Relaxed surfaces of GdZn2CuCr8S16 (R3m)

Miller indices refer to the conventional cell with roughly a = 7.2 Å, c = 35.1 Å. A slab's termination, or an adsorbate's site, needn't be the most stable one. Unless it was free, the lattice is the bulk crystal's, which may come from another functional.

A (10-14) slab (48 Cr, 6 Cu, 6 Gd, 96 S and 12 Zn atoms), relaxed in r2SCAN with the first 60 atoms held:
168
Lattice="7.1553 0 0 0 28.5821 0 0 0 30.5515" pbc="T T F"
Cu 3.578 0.019 12.746
Zn 3.578 7.16 12.749
Cu 3.578 14.31 12.746
Zn 3.578 21.451 12.749
S 0 9.294 13.769
S 0 23.585 13.769
S 0 5.068 13.867
S 0 12.428 13.879
S 0 19.359 13.867
S 0 26.719 13.879
S 0 1.883 13.957
Cr 1.817 10.832 13.964
Cr 5.338 10.832 13.964
S 0 16.174 13.957
Cr 1.817 25.123 13.964
Cr 5.338 25.123 13.964
S 3.578 1.886 14.092
Cr 1.815 3.489 14.103
Cr 5.341 3.489 14.103
S 3.578 5.201 14.137
S 3.578 9.106 14.104
S 3.578 12.44 14.071
S 3.578 16.177 14.092
Cr 1.815 17.78 14.103
Cr 5.341 17.78 14.103
S 3.578 19.492 14.137
S 3.578 23.397 14.104
S 3.578 26.731 14.071
Gd 0 7.209 15.246
Gd 0 21.5 15.246
Zn 0 -0.001 15.292
Zn 0 14.29 15.292
S 1.932 10.754 16.43
S 5.223 10.754 16.43
S 1.932 25.045 16.43
S 5.223 25.045 16.43
Cr 3.578 1.884 16.488
S 1.886 3.58 16.483
S 5.27 3.58 16.483
Cr 3.578 8.958 16.538
Cr 3.578 12.596 16.453
Cr 3.578 16.175 16.488
S 1.886 17.871 16.483
S 5.27 17.871 16.483
Cr 3.578 23.249 16.538
Cr 3.578 26.887 16.453
S 1.93 0.07 16.607
S 5.225 0.07 16.607
Cr 3.578 5.254 16.595
S 1.93 14.361 16.607
S 5.225 14.361 16.607
Cr 3.578 19.545 16.595
S 2.046 7.118 16.759
S 5.109 7.118 16.759
S 2.046 21.409 16.759
S 5.109 21.409 16.759
Cu 0 3.602 17.802
Zn 0 10.743 17.805
Cu 0 17.893 17.802
Zn 0 25.034 17.805
S 3.578 1.368 8.363
S 3.578 15.659 8.363
S 3.578 5.689 8.51
S 3.578 19.98 8.51
S 3.578 12.669 8.892
S 3.578 26.96 8.892
S 0 8.623 9.002
S 3.578 8.735 8.964
S 0 12.795 8.991
S 0 22.914 9.002
S 3.578 23.026 8.964
S 0 27.086 8.991
S 0 1.593 9.14
S 0 5.522 9.119
Cu 0 10.709 9.125
S 0 15.884 9.14
S 0 19.813 9.119
Cu 0 25 9.125
Cr 1.831 7.135 9.174
Cr 5.325 7.135 9.174
Cr 1.829 14.267 9.178
Cr 5.326 14.267 9.178
Cr 1.831 21.426 9.174
Cr 5.325 21.426 9.174
Cr 1.829 28.558 9.178
Cr 5.326 28.558 9.178
Gd 3.578 3.467 9.856
Gd 3.578 17.758 9.856
Zn 3.578 10.74 10.104
Zn 3.578 25.031 10.104
Cr 0 9 11.442
Cr 0 12.629 11.441
Cr 0 23.291 11.442
Cr 0 26.92 11.441
S 1.695 0.029 11.485
S 5.46 0.029 11.485
Cr 0 1.707 11.516
Cr 0 5.316 11.481
S 1.618 7.144 11.488
S 5.537 7.144 11.488
S 1.645 10.791 11.546
S 5.51 10.791 11.546
S 1.695 14.32 11.485
S 5.46 14.32 11.485
Cr 0 15.998 11.516
Cr 0 19.607 11.481
S 1.618 21.435 11.488
S 5.537 21.435 11.488
S 1.645 25.082 11.546
S 5.51 25.082 11.546
S 1.621 3.531 11.669
S 5.534 3.531 11.669
S 1.621 17.822 11.669
S 5.534 17.822 11.669
S 3.578 8.728 18.933
S 3.578 12.777 18.945
S 3.578 23.019 18.933
S 3.578 27.068 18.945
Cr 1.728 0.087 18.985
Cr 5.428 0.087 18.985
S 0 1.71 19.009
S 0 5.516 19.026
S 3.578 5.505 19.025
Cr 1.728 14.378 18.985
Cr 5.428 14.378 18.985
S 0 16.001 19.009
S 0 19.807 19.026
S 3.578 19.796 19.025
S 3.578 1.728 19.068
Cr 1.782 7.114 19.148
Cr 5.373 7.114 19.148
S 0 12.685 19.133
S 3.578 16.019 19.068
Cr 1.782 21.405 19.148
Cr 5.373 21.405 19.148
S 0 26.976 19.133
S 0 8.818 19.163
S 0 23.109 19.163
Zn 3.578 3.761 20.538
Zn 3.578 18.052 20.538
Gd 3.578 10.705 20.621
Gd 3.578 24.996 20.621
Zn 3.578 0.567 21.174
Zn 3.578 14.858 21.174
Cr 0 2.031 21.293
Cr 0 5.503 21.302
Cr 0 16.322 21.293
Cr 0 19.794 21.302
S 1.64 7.226 21.519
S 5.515 7.226 21.519
Cr 0 8.912 21.499
Cr 0 12.446 21.473
S 1.64 21.517 21.519
S 5.515 21.517 21.519
Cr 0 23.203 21.499
Cr 0 26.737 21.473
S 1.49 0.109 21.56
S 5.665 0.109 21.56
S 1.49 14.4 21.56
S 5.665 14.4 21.56
S 1.569 3.702 21.672
S 5.586 3.702 21.672
S 1.569 17.993 21.672
S 5.586 17.993 21.672
S 1.483 10.774 22.111
S 5.673 10.774 22.111
S 1.483 25.065 22.111
S 5.673 25.065 22.111

A (11-20) slab (48 Cr, 6 Cu, 6 Gd, 96 S and 12 Zn atoms), relaxed in r2SCAN:
168
Lattice="12.3934 0 0 -4.1311 23.3211 0 0 0 26.3991" pbc="T T F"
S 5.087 10.243 7.05
S -3.175 21.903 7.05
S 10.013 1.611 7.939
S 1.75 13.271 7.939
S 0.872 4.91 8.095
Cr 6.971 9.83 8.132
S 9.065 10.894 8.083
S 5.003 16.571 8.095
Cr -1.292 21.49 8.132
S 0.803 22.555 8.083
Cr 11.429 3.429 8.296
Cr 3.167 15.09 8.296
Gd 3.561 11.371 8.926
Gd 7.692 23.031 8.926
S 1.905 7.995 9.537
S 8.192 8.204 9.509
S 6.036 19.656 9.537
S -0.07 19.865 9.509
Zn 8.338 1.328 9.619
S 4.079 4.866 9.592
Zn 0.075 12.989 9.619
S 8.211 16.526 9.592
S 10.559 5.037 9.714
Cr 10.233 9.554 9.725
S -0.119 10.663 9.687
S 2.297 16.698 9.714
Cr 1.97 21.215 9.725
S 4.013 22.324 9.687
Cr 4.259 0.649 9.84
S 6.104 2.076 9.77
S 0.197 2.244 9.83
Cr 2.082 3.768 9.818
Cr 0.171 6.471 9.798
Cr 8.39 12.31 9.84
S -2.159 13.736 9.77
S 4.329 13.904 9.83
Cr 6.213 15.429 9.818
Cr 4.302 18.131 9.798
S 6.282 11.042 9.909
S -1.981 22.703 9.909
Zn 8.568 6.087 10.149
Cu 3.758 6.972 10.148
Zn 0.306 17.747 10.149
Cu 7.889 18.632 10.148
S -1.02 8.003 11.225
S 3.111 19.663 11.225
S 3.255 2.26 11.309
Cr 5.187 3.706 11.307
Cr 1.032 9.312 11.31
S 9.069 10.701 11.335
S 7.386 13.92 11.309
Cr 9.319 15.366 11.307
Cr 5.163 20.973 11.31
S 0.806 22.361 11.335
S 0.947 5.001 11.412
S 5.078 16.662 11.412
Cr 11.387 3.588 11.517
S 5.172 8.001 11.53
Cr 7.111 9.363 11.454
S 3.021 10.758 11.532
Cr 3.125 15.249 11.517
S -3.091 19.662 11.53
Cr -1.152 21.024 11.454
S 7.152 22.418 11.532
S 9.411 2.199 11.599
S 7.186 5.085 11.569
S 1.149 13.859 11.599
S -1.076 16.745 11.569
Gd 6.43 0.153 13.2
Cr 10.392 0.628 13.2
Zn 2.122 1.407 13.2
S -0.117 2.16 13.2
S 6.221 2.666 13.2
Cr 8.342 3.695 13.2
S 10.38 4.941 13.2
S 4.358 5.054 13.2
Zn 2.233 5.854 13.2
Cr 6.199 6.638 13.2
Cu 10.339 7.268 13.2
S 8.132 8.025 13.2
S 2.053 8.106 13.2
Cr 4.106 9.354 13.2
S 0.406 10.664 13.2
S 6.154 10.681 13.2
Gd -1.832 11.814 13.2
Cr 2.13 12.288 13.2
Zn 6.253 13.068 13.2
S 4.014 13.821 13.2
S -2.041 14.327 13.2
Cr 0.08 15.355 13.2
S 2.117 16.602 13.2
S 8.489 16.714 13.2
Zn 6.364 17.515 13.2
Cr -2.063 18.299 13.2
Cu 2.077 18.929 13.2
S -0.13 19.686 13.2
S 6.185 19.767 13.2
Cr 8.237 21.015 13.2
S -2.109 22.341 13.2
S 4.537 22.324 13.2
S 9.411 2.199 14.8
S 7.186 5.085 14.83
S 1.149 13.859 14.8
S -1.076 16.745 14.83
Cr 11.387 3.588 14.882
S 5.172 8.001 14.869
Cr 7.111 9.363 14.945
S 3.021 10.758 14.867
Cr 3.125 15.249 14.882
S -3.091 19.662 14.869
Cr -1.152 21.024 14.945
S 7.152 22.418 14.867
S 0.947 5.001 14.987
S 5.078 16.662 14.987
S 3.255 2.26 15.09
Cr 5.187 3.706 15.092
Cr 1.032 9.312 15.089
S 9.069 10.701 15.064
S 7.386 13.92 15.09
Cr 9.319 15.366 15.092
Cr 5.163 20.973 15.089
S 0.806 22.361 15.064
S -1.02 8.003 15.174
S 3.111 19.663 15.174
Zn 8.568 6.087 16.251
Cu 3.758 6.972 16.251
Zn 0.306 17.747 16.251
Cu 7.889 18.632 16.251
S 6.282 11.042 16.49
S -1.981 22.703 16.49
Cr 4.259 0.649 16.559
S 6.104 2.076 16.629
S 0.197 2.244 16.57
Cr 2.082 3.768 16.581
Cr 0.171 6.471 16.601
Cr 8.39 12.31 16.559
S -2.159 13.736 16.629
S 4.329 13.904 16.57
Cr 6.213 15.429 16.581
Cr 4.302 18.131 16.601
S 10.559 5.037 16.686
Cr 10.233 9.554 16.674
S -0.119 10.663 16.712
S 2.297 16.698 16.686
Cr 1.97 21.215 16.674
S 4.013 22.324 16.712
Zn 8.338 1.328 16.781
S 4.079 4.866 16.807
Zn 0.075 12.989 16.781
S 8.211 16.526 16.807
S 1.905 7.995 16.862
S 8.192 8.204 16.89
S 6.036 19.656 16.862
S -0.07 19.865 16.89
Gd 3.561 11.371 17.473
Gd 7.692 23.031 17.473
Cr 11.429 3.429 18.103
Cr 3.167 15.09 18.103
S 0.872 4.91 18.304
Cr 6.971 9.83 18.267
S 9.065 10.894 18.316
S 5.003 16.571 18.304
Cr -1.292 21.49 18.267
S 0.803 22.555 18.316
S 10.013 1.611 18.46
S 1.75 13.271 18.46
S 5.087 10.243 19.349
S -3.175 21.903 19.349

A (10-14) slab (48 Cr, 6 Cu, 6 Gd, 96 S and 12 Zn atoms), relaxed in r2SCAN with the first 56 atoms held:
168
Lattice="7.1553 0 0 0 28.5821 0 0 0 29.5288" pbc="T T F"
S 3.578 5.751 12.746
S 3.578 20.042 12.746
S 3.578 1.525 12.844
S 3.578 15.816 12.844
Cr 1.761 7.289 12.942
Cr 5.395 7.289 12.942
S 3.578 8.885 12.856
S 3.578 12.63 12.934
Cr 1.761 21.58 12.942
Cr 5.395 21.58 12.942
S 3.578 23.176 12.856
S 3.578 26.921 12.934
S 0 8.896 13.049
S 0 23.187 13.049
S 0 1.658 13.114
S 0 5.563 13.082
S 0 12.634 13.069
Cr 1.763 14.236 13.08
Cr 5.392 14.236 13.08
S 0 15.949 13.114
S 0 19.854 13.082
S 0 26.925 13.069
Cr 1.763 28.527 13.08
Cr 5.392 28.527 13.08
Gd 3.578 3.666 14.223
Gd 3.578 17.957 14.223
Zn 3.578 10.747 14.269
Zn 3.578 25.038 14.269
S 1.646 7.211 15.407
S 5.51 7.211 15.407
Cr 0 9.052 15.43
S 1.646 21.502 15.407
S 5.51 21.502 15.407
Cr 0 23.343 15.43
S 1.692 0.037 15.46
S 5.463 0.037 15.46
Cr 0 5.415 15.515
Cr 0 12.631 15.465
S 1.692 14.328 15.46
S 5.463 14.328 15.46
Cr 0 19.706 15.515
Cr 0 26.922 15.465
Cr 0 1.711 15.572
S 1.647 10.818 15.584
S 5.508 10.818 15.584
Cr 0 16.002 15.572
S 1.647 25.109 15.584
S 5.508 25.109 15.584
S 1.531 3.574 15.736
S 5.624 3.574 15.736
S 1.531 17.865 15.736
S 5.624 17.865 15.736
Cu 3.578 0.058 16.779
Zn 3.578 7.199 16.783
Cu 3.578 14.349 16.779
Zn 3.578 21.49 16.783
S 0 12.004 7.398
S 0 26.295 7.398
S 0 2.198 7.524
S 0 16.489 7.524
S 0 9.08 7.92
S 0 23.371 7.92
S 0 5.219 7.958
S 3.578 9.089 8.047
S 0 19.51 7.958
S 3.578 23.381 8.047
S 3.578 2.027 8.097
S 3.578 5.237 8.066
S 3.578 12.261 8.125
S 3.578 16.318 8.097
S 3.578 19.528 8.066
S 3.578 26.552 8.125
Cr 1.789 3.676 8.165
Cr 5.366 3.676 8.165
Cr 1.789 10.601 8.214
Cr 5.366 10.601 8.214
Cr 1.789 17.967 8.165
Cr 5.366 17.967 8.165
Cr 1.789 24.892 8.214
Cr 5.366 24.892 8.214
Gd 0 14.216 8.783
Gd 0 28.507 8.783
Zn 0 7.165 9.139
Zn 0 21.456 9.139
Cr 3.578 1.786 10.448
Cr 3.578 5.491 10.398
Cr 3.578 9.052 10.426
Cr 3.578 16.077 10.448
Cr 3.578 19.782 10.398
Cr 3.578 23.343 10.426
S 1.963 3.617 10.478
S 5.192 3.617 10.478
S 1.936 7.261 10.544
S 5.219 7.261 10.544
S 1.877 10.766 10.484
S 5.279 10.766 10.484
Cr 3.578 12.441 10.491
S 1.963 17.908 10.478
S 5.192 17.908 10.478
S 1.936 21.552 10.544
S 5.219 21.552 10.544
S 1.877 25.057 10.484
S 5.279 25.057 10.484
Cr 3.578 26.732 10.491
S 1.953 14.274 10.632
S 5.202 14.274 10.632
S 1.953 28.565 10.632
S 5.202 28.565 10.632
Zn 0 3.606 11.734
Zn 0 17.897 11.734
Cu 0 10.765 11.767
Cu 0 25.056 11.767
S 0 9.23 17.908
S 0 23.521 17.908
S 0 1.966 18.018
S 3.578 1.956 18.011
S 0 5.204 17.956
Cr 1.854 10.81 17.959
Cr 5.302 10.81 17.959
S 3.578 12.441 17.988
S 0 12.464 18.027
S 3.578 16.247 18.011
S 0 16.257 18.018
S 0 19.495 17.956
Cr 1.854 25.101 17.959
Cr 5.302 25.101 17.959
S 3.578 26.732 17.988
S 0 26.755 18.027
Cr 1.814 3.58 18.12
Cr 5.341 3.58 18.12
S 3.578 5.281 18.14
S 3.578 9.129 18.077
Cr 1.814 17.871 18.12
Cr 5.341 17.871 18.12
S 3.578 19.572 18.14
S 3.578 23.42 18.077
Zn 0 0.151 19.442
Zn 0 14.442 19.442
Gd 0 7.221 19.642
Gd 0 21.512 19.642
Zn 0 11.407 20.187
Zn 0 25.698 20.187
Cr 3.578 1.764 20.29
Cr 3.578 12.681 20.278
Cr 3.578 16.055 20.29
Cr 3.578 26.972 20.278
Cr 3.578 5.5 20.545
Cr 3.578 8.874 20.545
S 2.064 10.827 20.528
S 5.092 10.827 20.528
Cr 3.578 19.791 20.545
Cr 3.578 23.165 20.545
S 2.064 25.118 20.528
S 5.092 25.118 20.528
S 2.077 3.617 20.566
S 5.078 3.617 20.566
S 2.077 17.908 20.566
S 5.078 17.908 20.566
S 1.983 0.071 20.651
S 5.172 0.071 20.651
Cu 0 3.541 20.684
S 1.983 14.362 20.651
S 5.172 14.362 20.651
Cu 0 17.832 20.684
S 2.063 7.192 21.202
S 5.092 7.192 21.202
S 2.063 21.483 21.202
S 5.092 21.483 21.202

A (10-17) slab (48 Cr, 6 Cu, 6 Gd, 96 S and 12 Zn atoms), relaxed in r2SCAN with the first 78 atoms held:
168
Lattice="7.1553 0 0 0 37.1499 0 0 0 28.5406" pbc="T T F"
S 1.531 1.077 11.907
S 5.624 1.077 11.907
Zn 3.578 4.85 11.927
S 2.046 19.652 11.907
S 5.109 19.652 11.907
Zn 0 23.425 11.927
Cr 1.817 8.714 12.096
Cr 5.338 8.714 12.096
Cr 1.761 27.289 12.096
Cr 5.395 27.289 12.096
S 0 7.181 12.327
Cr 3.578 17.814 12.256
S 3.578 25.756 12.327
Cr 0 36.389 12.256
Zn 0 12.403 12.433
Zn 3.578 30.978 12.433
S 1.886 16.173 12.604
S 5.27 16.173 12.604
S 1.692 34.748 12.604
S 5.463 34.748 12.604
S 3.578 7.091 12.701
S 0 25.666 12.701
Cr 3.578 14.542 13.071
Cr 0 33.117 13.071
S 0 3.141 13.572
S 3.578 21.716 13.572
S 1.93 12.829 13.679
S 5.225 12.829 13.679
S 1.647 31.404 13.679
S 5.508 31.404 13.679
S 3.578 3.343 13.796
S 0 21.918 13.796
Cu 0 16.553 13.868
Cu 3.578 35.128 13.868
Cr 3.578 11.088 14.011
Cr 0 29.663 14.011
Cr 1.815 1.686 14.229
Cr 5.341 1.686 14.229
Cr 1.763 20.261 14.229
Cr 5.392 20.261 14.229
Gd 0 5.577 14.316
Gd 3.578 24.152 14.316
S 0 0.1 14.526
S 1.932 9.31 14.49
S 5.223 9.31 14.49
S 3.578 18.675 14.526
S 1.646 27.885 14.49
S 5.51 27.885 14.49
S 3.578 0.14 14.654
S 0 18.715 14.654
Cr 3.578 7.611 15.083
Cr 0 26.186 15.083
S 3.578 15.05 15.47
S 0 33.625 15.47
S 0 15.114 15.652
S 3.578 33.688 15.652
S 2.046 5.9 15.797
S 5.109 5.9 15.797
Zn 0 9.673 15.817
S 1.531 24.475 15.797
S 5.624 24.475 15.797
Zn 3.578 28.248 15.817
Cr 1.761 13.538 15.986
Cr 5.395 13.538 15.986
Cr 1.817 32.113 15.986
Cr 5.338 32.113 15.986
Cr 3.578 4.063 16.146
Cr 0 22.638 16.146
S 3.578 12.004 16.217
S 0 30.579 16.217
Zn 3.578 17.226 16.323
Zn 0 35.801 16.323
S 1.886 2.421 16.494
S 5.27 2.421 16.494
S 1.692 20.996 16.494
S 5.463 20.996 16.494
S 0 11.915 16.591
S 3.578 30.49 16.591
S 3.578 5.328 7.781
S 0 23.903 7.781
S 0 5.401 7.947
S 3.578 23.976 7.947
S 3.578 2.321 8.277
S 0 20.896 8.277
Cr 1.78 3.917 8.487
Cr 5.376 3.917 8.487
Cr 1.798 22.492 8.487
Cr 5.357 22.492 8.487
S 0 2.319 8.882
S 3.578 20.894 8.882
Zn 3.578 7.076 9.152
Zn 0 25.651 9.152
S 0 16.726 9.334
S 3.578 35.301 9.334
S 1.67 8.031 9.812
S 5.485 8.031 9.812
S 1.907 26.606 9.812
S 5.248 26.606 9.812
S 3.578 17.082 9.966
S 0 35.657 9.966
Cr 0 6.373 10.105
Cr 3.578 24.948 10.105
Gd 3.578 0.6 10.213
Gd 0 19.175 10.213
Cr 1.742 15.536 10.406
Cr 5.413 15.536 10.406
Cr 1.836 34.111 10.406
Cr 5.32 34.111 10.406
S 0 13.915 10.641
S 3.578 32.49 10.641
S 1.617 4.522 10.714
S 5.538 4.522 10.714
Cu 3.578 11.991 10.723
S 3.578 14.069 10.715
S 1.96 23.097 10.714
S 5.195 23.097 10.714
Cu 0 30.566 10.723
S 0 32.644 10.715
Cr 0 2.783 11.204
Cr 3.578 21.358 11.204
S 0 10.233 11.717
S 3.578 28.808 11.717
S 3.578 10.215 11.8
S 0 28.79 11.8
Cr 3.578 0.678 16.858
Cr 0 19.253 16.858
Cu 0 3.097 17.364
Cu 3.578 21.671 17.364
S 3.578 8.07 17.468
S 0 26.645 17.468
S 0 8.203 17.631
S 1.62 17.638 17.609
S 5.536 17.638 17.609
S 3.578 26.778 17.631
S 1.958 36.213 17.609
S 5.197 36.213 17.609
Cr 0 15.974 17.759
Cr 3.578 34.549 17.759
Zn 3.578 14.858 17.994
Zn 0 33.433 17.994
Cr 1.831 6.555 18.078
Cr 5.324 6.555 18.078
Cr 1.746 25.13 18.078
Cr 5.409 25.13 18.078
S 3.578 4.96 18.444
Gd 3.578 10.509 18.425
S 1.54 14.233 18.449
S 5.615 14.233 18.449
S 0 23.535 18.444
Gd 0 29.084 18.425
S 2.038 32.808 18.449
S 5.118 32.808 18.449
S 0 4.976 18.504
S 3.578 23.551 18.504
Cr 0 12.353 18.923
Cr 3.578 30.928 18.923
Cr 0 9.04 19.826
Cr 3.578 27.615 19.826
S 1.509 10.892 19.946
S 5.646 10.892 19.946
S 2.069 29.467 19.946
S 5.086 29.467 19.946
S 1.726 7.457 20.36
S 5.429 7.457 20.36
S 1.851 26.032 20.36
S 5.304 26.032 20.36
Cr 0 6.075 20.455
Cr 3.578 24.65 20.455
